Relaxed structures: amorphous Zr91Hf9 oxynitride with 35% N

A learned potential made each cell by melting and quenching, and DFT then relaxed it at 0 K.

A cell of the glass, with its volume free (Hf3N22O41Zr34), relaxed in r2SCAN+rVV10:
100
Lattice="10.9595 0 0 0 10.9595 0 0 0 10.9595" pbc="T T T"
O 2.713 0.526 0.113
O 5.389 1.753 0.133
N 5.532 4.79 0.342
N 3.264 6.73 0.524
Zr 10.322 3.03 0.579
O 0.442 6.825 0.677
Zr 7.778 8.971 0.754
O 1.63 9.371 0.865
Zr 7.197 1.233 1.064
O 9.099 4.614 1.114
O 0.984 4.062 1.216
Zr 4.733 3.179 1.523
N 9.063 7.526 1.613
O 0.723 1.536 1.791
O 6.518 10.504 1.815
Hf 1.813 5.862 1.868
Zr 5.07 6.345 1.909
O 9.218 10.29 1.917
O 9.026 2.126 1.969
N 6.37 7.944 1.968
Zr 10.747 8.721 1.965
Zr 2.311 10.887 2.131
N 6.413 2.599 2.425
N 3.535 4.647 2.449
O 3.428 1.753 2.579
Zr 8.059 3.957 2.789
Zr 1.746 3.052 3.004
O 1.241 7.478 3.096
Zr 10.172 0.748 3.15
N 6.615 5.438 3.337
Zr 7.99 7.202 3.4
Zr 5.752 9.499 3.431
N 0.696 10.2 3.428
N 3.695 10.097 3.497
O 4.002 7.133 3.575
N 1.191 4.946 3.693
O 9.2 5.509 3.882
O 9.923 8.119 4.191
O 0.44 2.217 4.328
Zr 2.636 8.477 4.402
Zr 4.435 1.503 4.539
O 6.156 0.313 4.551
Zr 3.262 5.232 4.561
Zr 10.941 6.231 4.601
O 6.947 8.431 4.584
O 8.175 3.226 4.669
N 9.208 0.338 4.914
N 3.013 3.152 4.853
Zr 6.7 4.712 5.326
Zr 10.505 9.803 5.482
Zr 7.561 1.426 5.632
N 5.775 2.777 5.636
N 2.188 6.596 5.752
N 4.833 5.411 5.975
O 1.43 8.94 5.992
Zr 1.492 2.194 6.095
O 3.423 1.005 6.202
O 0.899 0.287 6.348
O 3.878 8.853 6.271
O 10.647 5.735 6.62
O 7.862 5.575 6.743
O 10.214 8.493 7.015
Zr 4.522 3.543 7.103
Zr 4.075 6.97 7.218
Zr 2.6 10.288 7.218
Zr 0.934 7.26 7.346
O 7.24 0.34 7.37
O 0.064 3.046 7.379
O 8.311 2.708 7.502
O 2.553 3.505 7.503
Zr 9.392 4.418 7.745
O 7.742 8.566 7.679
Zr 7.064 6.729 8.42
Zr 6.244 9.768 8.435
N 5.329 5.083 8.525
O 2.048 1.166 8.636
O 5.397 2.44 8.621
N 5.34 7.874 8.57
O 4.355 10.677 8.555
O 10.067 10.836 8.583
N 2.536 6.504 8.701
Zr 8.499 1.054 8.846
N 1.634 9.29 8.823
Zr 9.458 8.868 8.868
Zr 1.237 3.147 9.045
O 10.713 7.135 9.197
N 8.159 5.07 9.349
Zr 3.936 1.323 9.654
Hf 6.568 3.851 9.741
O 10.661 4.339 9.734
Hf 3.861 5.366 9.974
N 7.467 10.522 10.002
O 10.935 1.766 10.096
N 8.096 7.649 10.077
Zr 0.892 10.769 10.075
O 3.078 3.469 10.157
Zr 1.737 7.735 10.292
O 8.094 2.377 10.422
O 10.397 9.379 10.746
Zr 9.455 6.236 10.775

A cell of the glass, with its volume free (Hf4N22O41Zr33), relaxed in r2SCAN+rVV10:
100
Lattice="10.8201 0 0 0 10.8201 0 0 0 10.8201" pbc="T T T"
Zr 5.948 3.991 0.437
N 6.05 8.459 0.414
N 6.82 5.874 0.551
Zr 4.696 9.976 0.645
N 9.75 5.833 0.696
Zr 9.601 1.526 0.775
O 3.73 7.58 0.993
O 9.054 8.305 0.998
N 0.939 8.821 1.065
N 0.42 0.486 1.422
O 0.278 3.296 1.39
N 1.573 6.037 1.447
N 8.461 0.043 1.511
O 3.018 2.167 1.462
O 6.145 2.661 1.918
O 4.671 4.985 1.913
Zr 5.547 6.909 1.899
Zr 8.664 6.444 2.236
Hf 10.121 9.71 2.323
O 5.737 10.584 2.336
Zr 2.202 7.843 2.412
O 3.391 9.868 2.471
Zr 2.093 0.739 2.614
O 9.003 2.261 2.922
Zr 1.042 4.665 2.896
Hf 7.26 0.962 3.106
O 6.647 8.135 3.247
O 7.276 5.385 3.413
Zr 5.002 3.611 3.481
O 9.503 7.972 3.516
N 9.966 5.212 3.615
O 4.049 7.519 3.576
O 1.269 2.19 3.928
Zr 5.016 9.371 3.867
N 0.933 10.203 3.937
N 8.909 10.631 3.96
O 4.026 1.902 4.056
N 1.475 6.647 4.088
O 2.747 4.288 4.245
Zr 8.495 3.762 4.288
Zr 10.364 1.122 4.518
N 6.646 2.605 4.478
O 5.056 5.333 4.759
Zr 8.019 9.032 4.773
N 6.332 10.561 4.908
Zr 10.483 6.805 5.006
Zr 3.219 6.251 5.132
Hf 2.572 2.545 5.558
O 9.752 2.739 5.555
Zr 5.414 1.447 5.717
Zr 6.619 6.14 5.729
O 8.422 7.216 5.799
O 5.88 8.126 5.804
Zr 1.517 9.821 5.983
O 8.046 4.666 6.105
O 2.909 8.196 6.059
N 3.221 0.57 6.159
O 10.677 8.622 6.175
O 0.246 0.655 6.417
O 4.366 3.213 6.399
O 8.315 9.642 6.701
O 1.305 3.253 6.997
O 10.621 6.239 6.959
N 2.989 5.661 7.174
Zr 6.329 9.532 7.283
N 5.835 0.701 7.65
Zr 10.464 2.141 7.703
N 6.168 5.623 7.686
O 8.404 2.362 7.795
Zr 9.267 8.06 7.752
Zr 1.117 5.178 7.975
Zr 4.503 4.377 8.139
Zr 7.997 4.449 8.074
Zr 3.034 7.8 8.119
Zr 3.647 0.236 8.197
N 1.955 9.71 8.208
O 4.61 9.157 8.413
O 10.102 4.12 8.508
O 3.533 2.192 8.703
O 8.514 6.317 8.817
N 7.433 8.668 8.833
Zr 7.103 1.493 9.1
O 6.371 3.44 9.168
O 4.378 6.666 9.336
N 1.56 6.839 9.369
O 10.292 8.853 9.388
N 0.5 1.526 9.581
Zr 6.468 6.975 9.558
O 8.704 0.471 9.781
O 1.498 4.275 9.903
Zr 0.997 10.337 10.003
N 4.072 4.134 10.268
O 3.008 0.092 10.416
Zr 2.498 2.5 10.401
O 6.064 0.289 10.487
Zr 10.275 4.185 10.633
O 8.5 3.14 10.685
Zr 2.972 5.844 10.74
Hf 0.061 7.403 10.789
Zr 7.803 9.628 10.77

A cell of the glass, with its volume free (Hf3N22O41Zr34), relaxed in r2SCAN+rVV10:
100
Lattice="10.87 0 0 0 10.87 0 0 0 10.87" pbc="T T T"
O 3.298 0.701 0.338
Hf 2.246 4.689 0.32
N 8.604 1.639 0.441
N 6.416 3.722 0.441
O 8.999 6.594 0.376
Zr 1.307 7.871 0.472
O 6.421 7.058 0.729
N 0.69 0.786 0.754
Zr 4.806 2.147 0.883
O 5.607 9.456 0.983
O 9.468 4.241 1.132
Zr 5.315 5.399 1.074
N 2.764 9.121 1.205
Zr 7.165 10.795 1.206
Zr 10.841 2.602 1.529
O 2.458 6.35 1.555
O 9.028 10.098 1.744
O 3.942 3.925 1.784
Zr 7.808 3.006 2.041
O 1.385 4.039 2.106
N 10.863 7.486 2.145
Zr 2.291 10.805 2.184
N 6.326 1.569 2.302
Zr 9.222 5.999 2.344
O 3.8 1.453 2.623
Zr 6.096 8.098 2.693
O 5.301 6.17 2.982
O 1.259 1.742 3.096
N 7.985 7.48 3.172
O 9.541 2.348 3.284
Zr 1.399 6.329 3.321
Zr 9.774 8.932 3.336
O 6.516 10.016 3.303
N 7.925 4.584 3.36
O 0.712 10.102 3.401
Zr 2.794 3.111 3.492
O 10.495 5.21 3.871
O 3.589 10.258 3.938
Zr 5.28 0.627 3.99
N 2.591 7.576 4.363
N 2.512 4.87 4.559
Zr 0.289 0.766 4.691
Zr 7.021 5.951 4.697
O 9.341 10.57 4.684
Zr 9.412 3.769 4.823
O 5.649 7.662 4.929
O 10.324 7.809 4.922
O 4.316 2.326 5.042
O 6.832 1.347 5.324
O 1.716 2.418 5.342
Zr 3.927 6.312 5.299
O 5.4 4.828 5.412
Zr 2.854 9.175 5.559
N 7.827 4.196 6.017
O 9.819 1.864 6.14
Zr 6.077 3.061 6.201
N 1.459 10.719 6.185
Zr 1.685 4.235 6.33
N 7.79 6.985 6.35
Hf 8.402 0.264 6.351
O 4.375 10.707 6.415
O 10.608 4.414 6.609
Zr 2.937 1.291 6.684
Zr 9.813 7.775 6.831
N 3.905 7.787 6.858
O 6.918 9.914 6.912
Zr 5.981 8.126 7.079
N 1.027 7.96 7.332
O 9.684 9.723 7.312
N 3.193 5.168 7.38
O 4.638 2.199 7.708
Zr 7.848 5.41 7.795
O 7.491 1.453 7.909
O 1.685 2.705 7.877
Zr 10.383 2.647 8.05
Zr 5.707 0.311 8.164
O 6.25 4.045 8.238
Zr 0.904 9.883 8.225
Zr 2.47 7.025 8.337
O 2.657 0.255 8.614
Zr 4.306 4.133 8.734
N 9.252 6.677 8.711
O 6.501 6.856 8.683
O 5.299 9.342 8.865
N 10.721 0.832 8.962
N 8.976 3.826 8.969
O 2.623 8.625 9.52
Zr 7.44 2.527 9.811
Zr 1.746 1.633 9.973
N 1.214 6.123 10.022
Zr 10.112 5.249 10.107
Zr 7.794 7.703 10.091
O 0.088 9.146 10.126
N 5.868 1.012 10.211
O 3.361 3.064 10.209
O 4.083 5.531 10.254
O 8.067 9.688 10.258
N 0.651 3.401 10.44
Zr 4.038 9.77 10.551
Hf 9.902 10.778 10.711

A cell of the glass, with its volume free (Hf3N22O41Zr34), relaxed in r2SCAN+rVV10:
100
Lattice="10.9361 0 0 0 10.9361 0 0 0 10.9361" pbc="T T T"
N 3.553 4.072 0.005
Zr 7.806 2.634 0.069
N 9.386 7.226 0.183
Zr 8.755 9.194 0.166
O 7.913 0.549 0.626
Zr 3.369 2.076 0.726
Hf 5.492 4.464 0.802
N 7.676 4.625 0.889
O 1.868 0.415 0.976
N 5.724 2.279 1.002
O 9.809 2.326 0.995
O 0.303 4.637 0.97
Zr 2.999 9.692 1.04
Zr 5.916 0.207 1.112
Zr 2.384 5.342 1.183
Zr 5.853 7.524 1.166
O 1.855 7.744 1.512
Zr 8.892 5.973 1.846
N 4.411 6.198 1.857
O 4.934 9.259 1.879
O 8.751 9.575 2.145
N 2.116 2.983 2.273
Zr 9.075 0.663 2.431
O 4.083 0.816 2.47
Zr 0.031 3.176 2.643
N 7.184 7.091 2.657
O 5.361 4.047 2.916
O 6.5 0.449 3.127
N 0.05 0.957 3.099
O 9.975 7.303 3.146
O 2.619 9.733 3.129
O 8.435 2.35 3.267
Zr 2.152 0.94 3.397
O 9.697 4.75 3.41
O 1.626 5.649 3.483
Zr 5.333 2.179 3.612
Zr 2.13 7.693 3.604
Zr 5.438 5.891 3.907
Zr 8.454 8.502 3.877
Zr 4.72 9.594 3.988
N 3.963 7.793 4.529
O 8.916 10.66 4.475
N 3.511 2.244 4.618
O 6.633 9.22 4.561
O 7.125 4.902 4.706
N 0.328 2.978 4.788
Zr 8.493 3.463 4.918
Zr 2.372 3.957 4.883
Zr 10.58 6.195 4.854
O 0.87 8.088 5.055
Zr 10.612 0.825 5.24
O 4.02 5.163 5.222
N 1.703 0.145 5.36
O 4.86 0.082 5.411
Zr 7.049 0.172 5.42
O 6.601 2.271 5.469
O 6.025 6.878 5.709
N 9.113 7.59 5.691
N 9.474 4.906 6.146
O 1.122 5.43 6.208
Zr 7.726 6.136 6.417
Zr 3.281 1.281 6.539
N 9.271 2.015 6.517
Zr 4.219 6.894 6.644
Zr 1.398 9.513 6.704
N 2.115 2.935 6.84
Zr 0.004 3.597 6.897
N 10.413 10.283 6.953
O 2.498 7.798 7.11
N 7.216 10.541 7.298
Zr 9.511 8.451 7.62
O 7.036 4.685 7.691
Zr 6.394 2.762 7.93
O 4.985 8.26 7.907
N 4.482 2.267 8.037
O 3.496 5.436 8.021
Hf 9.047 0.622 8.081
O 2.221 10.877 8.05
Zr 1.537 6.251 8.176
N 7.796 7.28 8.283
N 0.211 7.793 8.553
Zr 6.593 9.017 8.614
Hf 3.001 3.563 8.693
N 0.849 4.308 8.726
O 7.609 1.67 9.132
O 8.731 9.733 9.128
O 10.529 1.379 9.315
Zr 7.651 5.496 9.606
O 9.101 3.921 9.673
Zr 1.221 0.169 9.846
O 6.334 3.772 9.821
O 1.995 2.131 10.014
O 2.114 9.23 10.247
Zr 10.918 3.329 10.283
O 1.847 6.302 10.298
O 6.013 6.288 10.515
Zr 0.547 7.837 10.696
O 6.602 9.168 10.763
O 4.22 0.104 10.893
O 10.68 9.829 10.884

A cell of the glass, with its volume free (Hf4N22O41Zr33), relaxed in r2SCAN+rVV10:
100
Lattice="10.973 0 0 0 10.973 0 0 0 10.973" pbc="T T T"
Zr 3.404 6.662 0.02
N 8.239 0.309 0.136
O 10.813 8.948 0.138
Hf 6.746 6.729 0.266
N 4.936 2.539 0.374
O 5.33 8.21 0.417
O 5.747 10.843 1.02
O 10.614 0.848 1.205
Zr 6.983 1.919 1.208
Zr 9.602 4.483 1.18
O 10.006 6.628 1.158
O 7.875 8.615 1.217
Zr 3.29 3.551 1.304
Zr 0.793 7.672 1.482
O 3.321 10.681 1.546
N 2.935 7.748 1.782
Zr 9.183 10.356 1.841
Zr 1.468 0.347 1.981
Zr 4.489 9.17 2.037
O 8.356 3.264 2.233
O 6.683 6.075 2.172
O 0.281 4.415 2.314
O 2.247 2.202 2.412
N 3.721 5.18 2.415
O 0.302 9.536 2.574
O 8.026 0.785 2.977
O 5.982 2.819 2.998
Zr 7.679 7.614 3.244
O 0.892 6.984 3.411
O 5.912 8.804 3.423
N 8.749 9.28 3.605
Zr 5.311 4.57 3.727
Hf 2.939 6.733 3.684
O 9.424 6.54 3.868
O 1.998 0.191 4.004
Zr 7.802 2.718 4.241
Zr 0.25 4.992 4.172
O 3.431 8.628 4.27
Zr 10.538 8.574 4.415
Hf 2.618 2.118 4.501
O 9.455 3.937 4.658
O 3.915 3.626 4.894
O 4.574 6.226 4.965
N 1.174 3.317 5.101
Zr 8.286 10.731 5.08
N 6.86 4.438 5.221
O 1.879 5.9 5.295
N 7.172 7.342 5.288
Zr 5.266 8.148 5.34
N 10.245 10.34 5.305
O 9.042 1.649 5.475
O 6.53 1.134 5.609
Zr 8.632 5.695 5.618
Zr 2.595 10.153 5.771
O 1.084 8.549 6.003
N 3.252 1.23 6.281
O 9.594 7.664 6.311
Zr 10.545 2.731 6.416
O 10.576 5.212 6.359
N 4.605 9.87 6.37
Zr 2.488 4.414 6.598
O 0.546 0.986 6.681
Hf 5.935 5.365 6.924
Zr 5.137 0.787 7.004
O 8.308 9.967 7.114
Zr 0.426 6.941 7.19
Zr 10.45 10.149 7.304
N 5.522 7.468 7.451
Zr 7.642 7.945 7.495
O 4.226 4.503 7.613
N 7.891 5.842 7.59
N 2.282 10.066 7.883
N 1.334 3.285 7.955
O 1.943 5.91 7.999
O 9.386 2.801 8.133
Zr 1.936 1.293 8.26
O 6.497 3.888 8.413
Zr 4.242 8.953 8.364
O 10.861 8.435 8.586
O 4.12 1.839 8.78
O 10.338 5.878 8.931
N 10.84 0.331 9.039
Zr 8.447 4.3 9.02
N 5.424 10.466 9.152
Zr 4.778 3.712 9.525
Zr 1.04 4.643 9.557
N 7.808 8.066 9.62
Zr 1.406 9.678 9.748
N 3.002 8.337 9.877
Zr 9.706 7.387 10.178
Zr 9.812 1.552 10.267
N 2.161 0.572 10.441
O 5.298 5.68 10.387
N 2.945 4.409 10.477
Zr 4.226 0.638 10.635
O 7.866 2.879 10.602
N 10.512 3.578 10.591
Zr 6.925 9.812 10.564
O 8.332 5.584 10.694
O 1.319 6.437 10.892

A cell of the glass, with its volume free (Hf3N22O41Zr34), relaxed in r2SCAN+rVV10:
100
Lattice="10.8146 0 0 0 10.8146 0 0 0 10.8146" pbc="T T T"
Zr 7.324 6.063 0.105
O 6.604 10.133 0.202
Zr 10.644 4.965 0.257
N 1.325 3.418 0.38
O 9.249 9.385 0.443
O 1.24 0.225 0.506
O 6.769 2.051 0.566
O 9.5 1.139 0.746
N 3.996 2.126 0.742
O 0.177 7.11 0.71
O 6.073 7.663 0.911
N 3.76 4.677 1.017
N 8.62 3.977 1.065
Zr 4.349 6.558 1.647
O 8.497 6.84 1.718
Zr 7.74 8.786 1.681
Zr 2.84 0.825 1.947
Zr 5.395 3.366 1.851
Hf 10.544 10.439 1.936
N 6.274 5.279 2.142
Zr 8.357 2.066 2.242
O 0.202 5.03 2.294
Zr 2.277 4.235 2.496
Zr 0.469 7.08 2.698
O 1.574 2.226 2.835
N 2.487 6.421 2.816
Zr 8.601 5.173 2.889
O 9.789 8.885 2.977
O 1.502 10.264 3.002
N 4.415 0.48 3.11
N 7.22 9.953 3.215
O 6.702 2.424 3.33
N 9.773 0.811 3.401
N 4.302 3.738 3.597
N 4.99 7.383 3.649
O 9.296 3.311 3.717
Zr 5.253 9.711 3.961
O 9.958 6.325 4.108
Zr 5.65 5.481 4.246
Zr 0.25 2.483 4.468
O 1.139 8.07 4.545
O 1.624 4.08 4.635
Zr 8.652 10.264 4.626
O 7.582 5.044 4.66
Zr 3.079 7.209 4.736
Zr 4.676 2.03 4.822
Zr 1.704 10.183 5.136
O 2.783 1.186 5.176
N 3.513 9.154 5.164
O 8.293 8.164 5.464
O 4.133 5.664 5.613
N 5.667 0.046 5.7
Zr 8.255 3.33 5.7
Zr 10.213 7.562 5.669
O 10.468 9.676 5.898
O 0.528 1.189 6.016
N 8.567 1.208 5.983
O 6.296 2.816 6.144
O 10.195 3.809 6.064
Hf 2.569 4.554 6.339
N 3.902 3.014 6.646
O 1.948 6.522 6.668
O 6.423 5.837 6.972
Zr 4.335 9.661 7.006
Zr 6.814 0.91 7.187
Zr 2.314 1.704 7.273
Zr 7.574 7.448 7.335
Hf 9.969 0.272 7.41
O 7.879 9.831 7.393
N 2.511 10.395 7.373
N 9.563 6.733 7.451
O 1.37 3.593 7.673
Zr 5.572 4.153 7.738
O 8.153 3.802 7.764
Zr 10.276 4.704 7.946
N 4.463 7.983 8.12
O 3.784 4.885 8.594
O 5.661 10.47 8.62
N 0.654 0.985 8.681
Zr 2.706 6.841 8.745
O 6.061 2.281 8.776
O 9.956 9.487 8.751
O 8.444 1.087 8.872
O 3.341 1.681 9.151
N 0.827 5.724 9.275
N 1.528 8.382 9.326
N 7.304 7.876 9.413
Zr 2.074 10.273 9.44
Zr 10.48 7.609 9.537
Zr 8.065 9.884 9.529
O 9.938 3.414 9.581
Zr 7.873 3.044 9.826
O 6.459 4.596 9.796
O 9.093 5.865 9.949
Zr 5.218 8.603 9.957
Zr 3.063 3.574 10.191
Zr 5.209 0.99 10.307
Zr 0.187 1.846 10.406
O 3.791 7.24 10.607
O 3.854 10.178 10.664
